Relaxed structures: CrPd3

One point defect at a time was put into CrPd3: Pd vacancy (site 1 of 3); O interstitial. The perfect cell has 32 atoms. Its lattice was held, and the atoms relaxed.

CrPd3 (Fmmm), spin-polarized, relaxed in r2SCAN:
{"group": "Fmmm", "cell": {"a": 5.491, "b": 5.503, "c": 15.619}, "sites": [["Cr", "8i", 0, 0, 0.1252], ["Pd", "8e", 0.25, 0.25, 0], ["Pd", "8f", 0.25, 0.25, 0.25], ["Pd", "8i", 0, 0, 0.3752]]}

CrPd3 (started in Fmmm), spin-polarized, relaxed in PBEsol:
{"group": "C2/m", "cell": {"a": 5.429, "b": 5.432, "c": 8.158, "beta": 109.44}, "sites": [["Cr", "4i", 0.1255, 0, 0.2512], ["Pd", "4e", 0.25, 0.25, 0], ["Pd", "4h", 0, 0.25, 0.5], ["Pd", "4i", 0.1248, 0.5, 0.2496]]}

A neutral Pd vacancy (site 1 of 3) in CrPd3 (Fmmm), 32-atom cell, spin-polarized, relaxed in r2SCAN:
{"group": "P-1", "cell": {"a": 7.774, "b": 7.774, "c": 8.278, "alpha": 103.55, "beta": 103.55, "gamma": 90.13}, "sites": [["Cr", "2i", 0.1892, 0.9381, 0.7516], ["Cr", "2i", 0.1906, 0.4382, 0.7522], ["Cr", "2i", 0.3133, 0.0614, 0.2484], ["Cr", "2i", 0.3146, 0.563, 0.248], ["Pd", "1a", 0, 0, 0], ["Pd", "1c", 0, 0.5, 0], ["Pd", "1d", 0.5, 0, 0], ["Pd", "2i", 0.061, 0.8108, 0.2481], ["Pd", "2i", 0.0624, 0.3132, 0.2478], ["Pd", "2i", 0.1253, 0.125, 0.4992], ["Pd", "2i", 0.126, 0.6255, 0.5019], ["Pd", "2i", 0.2544, 0.7439, 0.0003], ["Pd", "2i", 0.2547, 0.2566, 0.0004], ["Pd", "2i", 0.3752, 0.3749, 0.499], ["Pd", "2i", 0.3754, 0.8751, 0.4998], ["Pd", "2i", 0.4382, 0.1949, 0.7546], ["Pd", "2i", 0.4386, 0.6826, 0.7548]]}

A neutral Pd vacancy (site 1 of 3) in CrPd3 (Fmmm), 32-atom cell, spin-polarized, relaxed in PBEsol:
{"group": "P-1", "cell": {"a": 7.68, "b": 7.68, "c": 8.158, "alpha": 103.61, "beta": 103.61, "gamma": 90.03}, "sites": [["Cr", "2i", 0.1886, 0.4377, 0.75], ["Cr", "2i", 0.189, 0.938, 0.7508], ["Cr", "2i", 0.3136, 0.0615, 0.2497], ["Cr", "2i", 0.3139, 0.564, 0.2506], ["Pd", "1a", 0, 0, 0], ["Pd", "1c", 0, 0.5, 0], ["Pd", "1d", 0.5, 0, 0], ["Pd", "2i", 0.0614, 0.8118, 0.2481], ["Pd", "2i", 0.062, 0.3124, 0.2481], ["Pd", "2i", 0.1255, 0.125, 0.4999], ["Pd", "2i", 0.1259, 0.6256, 0.5011], ["Pd", "2i", 0.2544, 0.7425, 0.0002], ["Pd", "2i", 0.2545, 0.2576, 0.0007], ["Pd", "2i", 0.3752, 0.3746, 0.4988], ["Pd", "2i", 0.3757, 0.8756, 0.5008], ["Pd", "2i", 0.4384, 0.1969, 0.7552], ["Pd", "2i", 0.4385, 0.6809, 0.755]]}

A neutral O interstitial in CrPd3 (Fmmm), 32-atom cell, spin-polarized, relaxed in r2SCAN:
33
Lattice="0.0085 7.7738 0 -7.7738 -0.0085 0 1.9413 -1.9413 7.8093" pbc="T T T"
Pd -5.775 -0.002 0.005
Pd -5.77 3.875 0.011
Pd -7.71 5.82 0.025
Cr -3.883 0.005 1.945
Pd -1.874 1.689 1.936
Pd -5.761 1.942 1.946
Pd -5.754 5.82 1.94
Pd -1.905 6.085 1.931
Cr 0.113 -0.004 1.961
Cr -3.799 3.884 1.95
O -1.877 3.891 2.017
Cr 0.045 3.882 1.961
Pd -5.76 -0.009 3.883
Pd -3.832 1.947 3.915
Pd 0.073 1.949 3.912
Pd -5.756 3.884 3.878
Pd -3.83 5.822 3.919
Pd 0.071 5.822 3.892
Pd -1.896 -0.003 4.011
Pd -1.894 3.887 4.141
Pd 0.091 -0.027 5.818
Cr -5.753 1.933 5.828
Pd 0.139 3.908 5.85
Cr -5.752 5.828 5.838
Pd -3.859 0.001 5.87
Cr -1.905 1.929 5.868
Pd -3.894 3.881 5.901
Cr -1.895 5.841 5.879
Pd 0.061 1.929 7.62
Pd 0.07 5.837 7.705
Pd -5.767 -0.007 7.808
Pd -1.889 -0.005 7.787
Pd -1.884 3.885 7.769

A neutral O interstitial in CrPd3 (Fmmm), 32-atom cell, spin-polarized, relaxed in PBEsol:
33
Lattice="0.0022 7.6804 0 -7.6804 -0.0022 0 1.9196 -1.9196 7.6933" pbc="T T T"
Pd -5.703 0.002 0.009
Pd -5.703 3.834 0.017
Pd -7.622 5.762 0.027
Cr -3.828 0.005 1.927
Cr 0.103 -0.001 1.935
Pd -1.859 1.676 1.912
Pd -5.699 1.922 1.915
Cr -3.757 3.841 1.939
Cr 0.044 3.834 1.947
Pd -5.682 5.755 1.91
Pd -1.887 6.006 1.908
O -1.853 3.845 1.968
Pd -5.69 -0.003 3.822
Pd -5.689 3.84 3.813
Pd 0.065 5.757 3.825
Pd -3.789 1.922 3.856
Pd 0.067 1.921 3.853
Pd -3.787 5.759 3.867
Pd -1.875 0 3.957
Pd -1.876 3.84 4.074
Pd 0.091 -0.028 5.731
Cr -5.688 1.915 5.742
Cr -5.693 5.761 5.745
Pd -3.812 0.006 5.788
Cr -1.882 1.906 5.777
Pd -3.852 3.834 5.811
Pd 0.136 3.864 5.754
Cr -1.871 5.775 5.78
Pd 0.058 1.911 7.505
Pd 0.06 5.765 7.585
Pd -5.702 -0.007 7.691
Pd -1.864 -0.005 7.674
Pd -1.861 3.843 7.651
